Relaxed structures from a DFT study of an extra H atom in amorphous TiSi

They can include metastable forms, forms that only their symmetry keeps from distorting, and reference structures, such as a clean host or a free molecule. Many lattices were held, and may come from another functional. Learned potentials proposed many of the starting structures, and made any amorphous part.

A cell of the glass with one added H atom (1 H, 54 Si and 54 Ti atoms), relaxed in r2SCAN:
109
Lattice="11.8635 -0.1033 0.1679 -0.1041 11.6021 0.0226 0.1663 0.0246 11.7166" pbc="T T T"
Si 1.328 7.733 0.11
Ti 10.537 7.376 0.219
Ti 3.108 9.654 0.283
Si 2.776 4.677 0.681
Ti 9.21 2.885 0.896
Ti 0.84 3.123 0.868
Si 10.935 4.883 0.88
Si 10.213 9.758 0.885
Ti 6.355 2.026 1.07
Si 4.44 0.134 1.227
Si 5.207 4.67 1.215
Si 8.567 5.443 1.232
Si 6.526 10.591 1.308
Ti 1.804 0.193 1.361
Ti 8.017 8.178 1.719
Ti 8.883 -0.035 1.932
H 1.93 1.956 1.888
Ti 3.778 2.534 1.995
Si 2.772 7.795 2.02
Si 10.962 1.687 2.126
Ti 0.612 9.185 2.051
Ti 0.814 6.226 2.16
Ti 5.153 8.488 2.442
Si 6.392 6.187 2.673
Si 10.005 6.644 2.865
Si 3.021 10.008 2.863
Si 11.372 11.209 2.868
Si 1.897 4.07 2.974
Ti 3.794 5.766 3.106
Si 7.963 1.956 3.183
Ti 11.207 4.003 3.365
Ti 5.945 0.311 3.524
Ti 9.749 9.456 3.537
Si 5.798 3.09 3.603
Ti 1.107 1.796 3.662
Ti 8.256 4.439 3.698
Si 7.076 9.608 3.67
Si 3.356 0.671 3.921
Si 0.051 8.069 4.165
Ti 10.302 1.288 4.492
Ti 7.921 7.263 4.55
Ti 2.564 8.011 4.574
Ti 1.18 10.544 4.622
Si 8.243 11.411 4.636
Si 1.323 5.619 4.716
Si 5.254 7.642 4.921
Ti 3.268 3.444 4.952
Ti 4.384 10.111 5.06
Ti 5.944 5.043 5.22
Ti 10.606 5.934 5.354
Si 9.845 3.55 5.494
Si 3.617 5.929 5.678
Si 9.969 8.443 5.68
Ti 7.716 2.013 5.841
Si 0.318 0.894 5.97
Ti 0.404 3.411 5.965
Si 5.788 0.365 6.213
Si 5.218 2.654 6.199
Si 8.23 5.239 6.213
Ti 7.145 9.623 6.332
Ti 2.907 0.685 6.483
Ti 10.112 10.734 6.675
Ti 0.349 8.229 6.753
Si 2.565 9.636 6.768
Si 6.679 7.044 6.932
Si 10.031 1.663 7.098
Ti 1.692 5.67 7.316
Ti 4.197 7.798 7.436
Si 2.513 3.064 7.457
Ti 9.206 7.256 7.577
Si 0.676 10.676 7.564
Ti 4.605 4.688 7.73
Si 10.16 4.882 7.732
Si 4.914 10.556 7.964
Si 6.664 3.087 8.154
Ti 7.368 0.336 8.422
Si 8.672 9.704 8.435
Ti 0.202 1.361 8.523
Si 0.312 3.937 8.536
Ti 4.534 1.628 8.556
Ti 7.556 5.389 8.826
Ti 6.569 8.632 9.032
Si 11.38 6.918 9.101
Si 9.765 0.11 9.244
Ti 9.184 2.681 9.284
Si 3.124 6.015 9.344
Ti 1.7 8.349 9.332
Ti 2.599 11.217 9.394
Si 5.382 6.48 9.463
Ti 10.972 9.538 9.552
Si 4.117 9.008 9.759
Ti 2.517 3.491 9.929
Si 8.894 7.625 10.051
Si 6.422 1.925 10.212
Ti 9.809 5.189 10.363
Ti 5.144 4.127 10.503
Ti 5.503 11.137 10.538
Ti 0.95 5.58 10.644
Si 11.399 3.047 10.738
Si 1.41 1.358 10.792
Si 4.028 1.614 11.108
Si 7.644 4.009 11.139
Ti 8.306 9.882 11.058
Si 8.266 0.842 11.176
Si 0.825 10.121 11.257
Ti 10.904 0.558 11.49
Ti 6.939 6.556 11.505
Ti 3.961 6.878 11.639
Si 5.875 8.828 11.623

A cell of the glass with one added H atom (1 H, 54 Si and 54 Ti atoms), relaxed in r2SCAN:
109
Lattice="11.635 0.0696 -0.0182 0.0694 11.7844 0.1987 -0.0184 0.195 11.8567" pbc="T T T"
Si 9.45 2.057 0.406
Ti 8.997 4.583 0.6
Si 6.281 4.883 0.579
Ti 2.334 8.931 0.674
Ti 2.061 6.008 0.906
Si 7.679 6.757 0.87
Ti 4.961 7.173 0.902
Si 11.577 7.932 0.885
Si 4.57 1.364 0.995
Ti 6.962 2.308 1.13
Ti 7.153 9.251 1.095
Ti 2.178 2.182 1.181
Si 9.73 9.75 1.253
Si 4.679 9.86 1.283
Si 1.303 11.482 1.34
Si 11.244 5.531 1.435
Si 8.015 11.562 1.605
Si 11.339 2.693 1.8
Ti 10.445 0.244 1.928
Ti 4.496 3.873 2.074
Ti 9.568 7.381 2.427
Ti 0.331 9.638 2.699
Si 8.527 3.228 3.034
Ti 7.225 5.309 2.982
Ti 3.045 10.812 3.019
Ti 5.904 11.561 2.983
Si 3.762 1.412 3.185
Si 2.716 5.272 3.207
Si 2.548 8.165 3.158
Si 4.745 6.482 3.348
Si 8.197 0.863 3.512
Si 7.269 7.823 3.453
Ti 1.077 0.991 3.6
Ti 0.427 6.718 3.599
Ti 0.784 3.889 3.734
Ti 8.676 10.035 3.672
Si 9.979 5.084 3.867
Ti 4.967 8.911 3.885
Ti 6.118 2.394 3.955
Ti 10.374 2.307 4.505
Si 10.654 8.68 4.494
Si 5.429 4.626 4.611
Si 11.079 11.071 4.604
Ti 3.213 3.151 4.806
Ti 2.632 6.486 5.326
Ti 1.692 9.531 5.341
Ti 9.019 6.986 5.416
Ti 8.01 4.326 5.527
Si 2.44 0.331 5.625
Ti 5.92 6.896 5.639
Si 7.253 9.04 5.588
Si 4.403 10.651 5.591
Ti 6.875 11.523 5.645
Si 9.279 0.311 5.667
Si 4.704 1.277 5.745
Si 0.945 2.454 5.899
Si 7.401 2.061 6.139
Ti 11.223 4.901 6.237
Si 0.147 7.4 6.192
Si 4.006 8.455 6.614
Ti 9.571 9.714 6.673
Ti 0.065 0.148 6.77
Ti 4.977 3.679 6.902
Si 2.234 4.304 6.963
Si 9.694 2.758 7.143
Si 4.031 6.018 7.329
Si 6.844 5.634 7.485
Ti 2.962 1.806 7.82
Si 7.732 7.947 7.809
Si 0.359 9.414 7.837
Ti 5.981 10.003 7.756
Si 5.843 1.276 7.874
Si 9.217 5.133 7.861
Ti 2.871 10.534 7.896
Ti 8.327 0.238 8.03
Ti 2.046 7.511 8.09
Ti 7.354 3.318 8.292
Ti 10.299 7.484 8.372
Ti 0.446 2.863 8.482
Si 0.43 5.409 8.799
Ti 5.301 7.424 8.9
Si 10.588 0.659 9.129
Si 1.248 0.297 9.184
Si 9.625 9.917 9.263
Si 5.474 4.833 9.371
Ti 2.921 4.942 9.397
Si 4.613 11.74 9.418
Ti 9.532 3.075 9.835
Ti 7.809 6.008 9.886
Si 7.269 1.522 10.062
Si 2.126 9.484 10.053
Si 7.287 10.214 10.104
H 11.35 3.047 10.214
Si 2.257 2.472 10.33
Ti 4.85 2.478 10.363
Si 10.245 5.838 10.444
Ti 0.635 7.375 10.467
Ti 4.716 9.527 10.629
Si 3.216 7.348 10.678
Si 7.208 3.762 10.771
Si 6.752 8.025 10.836
Ti 9.355 8.25 11.191
Ti 9.076 11.727 11.191
Ti 0.05 1.435 11.304
Ti 0.483 4.249 11.349
Ti 11.604 10.491 11.344
Ti 3.038 11.782 11.394
Si 3.308 4.296 11.71
Ti 6.042 11.797 11.767

A cell of the glass with one added H atom (1 H, 54 Si and 54 Ti atoms), relaxed in r2SCAN:
109
Lattice="11.7049 -0.2435 0.2942 -0.2384 11.8014 0.0396 0.2898 0.0409 11.7197" pbc="T T T"
Ti 4.795 1.001 0.222
Ti 4.226 3.982 0.44
Si 8.795 2.544 0.542
Ti 10.298 4.709 0.723
Si 5.289 6.329 0.843
Si 11.454 2.432 0.86
Si 3.175 10.688 0.946
Ti 10.004 0.33 1.071
Si 0.569 6.313 1.092
Ti 10.12 7.665 1.216
Si 2.921 5.983 1.348
Ti 7.25 4.829 1.403
Si 5.616 10.445 1.428
Ti 1.483 0.342 1.468
Ti 4.071 8.382 1.551
Ti 1.269 8.831 1.826
Si 5.862 2.559 2.026
Si 3.392 2.138 2.113
Si 10.82 10.044 2.071
Ti 7.462 0.518 2.169
Ti 1.379 3.754 2.214
Si 6.795 7.615 2.219
Ti 8.26 9.758 2.426
Ti 9.448 2.794 2.977
Ti 4.851 0.396 3.186
Ti 8.786 6.267 3.344
Si 11.556 1.292 3.386
Si 10.959 4.881 3.365
Ti 4.977 6.241 3.387
Si 2.849 10.292 3.413
Ti 1.678 6.107 3.576
Si 11.289 7.271 3.554
Si 0.513 10.937 3.675
Si 9.532 -0.077 3.76
Ti 5.503 9.257 3.769
Ti 4.475 3.441 3.996
Si 6.908 4.554 3.985
Si 3.279 8.015 4.03
Ti 2.271 1.252 4.282
Si 6.791 1.926 4.268
Si 7.779 8.322 4.446
Ti 10.175 9.273 4.544
Si 6.694 11.264 4.76
Si 2.176 3.945 4.991
Ti 1.147 8.798 5.035
Si 9.072 4.341 5.131
Ti 11.446 3.123 5.225
Si 4.732 1.449 5.677
Ti 8.993 1.712 5.719
Si 5.097 5.154 5.659
Ti 4.112 10.573 5.732
Si 4.927 7.624 5.781
Ti 11.273 0.031 5.897
Ti 7.452 6.246 5.927
Ti 10.78 6.404 5.891
Ti 2.793 6.275 6.015
Ti 6.668 3.321 6.331
H 11.309 4.639 6.415
Si 8.741 10.664 6.384
Si 1.527 2.016 6.543
Si 9.019 8.205 6.593
Ti 6.627 9.159 6.617
Si 1.553 10.838 6.565
Ti 6.911 0.457 7.212
Ti 3.632 3.594 7.241
Ti 0.878 4.543 7.439
Si 1.036 7.649 7.358
Si 10.971 2.083 7.485
Ti 9.822 4.372 7.554
Ti 3.519 0.603 7.775
Ti 5.228 6.119 7.915
Ti 3.473 8.511 8.104
Ti 10.755 9.431 8.13
Si 5.122 10.409 8.147
Si 9.579 0.208 8.166
Si 8.368 2.407 8.198
Si 7.42 4.876 8.168
Ti 0.535 0.274 8.421
Si 2.65 6.053 8.603
Si 10.715 6.668 8.564
Ti 8.255 7.166 8.721
Si 1.459 9.83 8.915
Si 1.644 2.427 8.959
Ti 6.038 2.961 9.104
Ti 7.76 10.066 9.149
Si 5.92 8.154 9.228
Si 5.595 0.448 9.511
Si 4.245 4.662 9.704
Si 3.843 2.245 9.811
Si 11.122 4.853 9.933
Ti 10.748 2.295 10.064
Ti 0.78 7.368 10.15
Ti 8.681 4.04 10.239
Ti 8.054 0.996 10.341
Si 9.983 11.248 10.336
Ti 6.512 5.589 10.434
Ti 2.657 11.679 10.405
Si 9.676 8.581 10.489
Ti 1.716 4.522 10.678
Ti 3.956 6.985 10.685
Ti 5.031 10.02 10.77
Si 0.59 0.788 10.884
Si 2.617 9.094 10.996
Ti 0.107 10.057 11.069
Si 8.913 6.326 11.293
Si 6.775 3.002 11.482
Ti 7.156 8.274 11.504
Si 2.549 2.315 11.766
Si 7.889 10.697 11.769
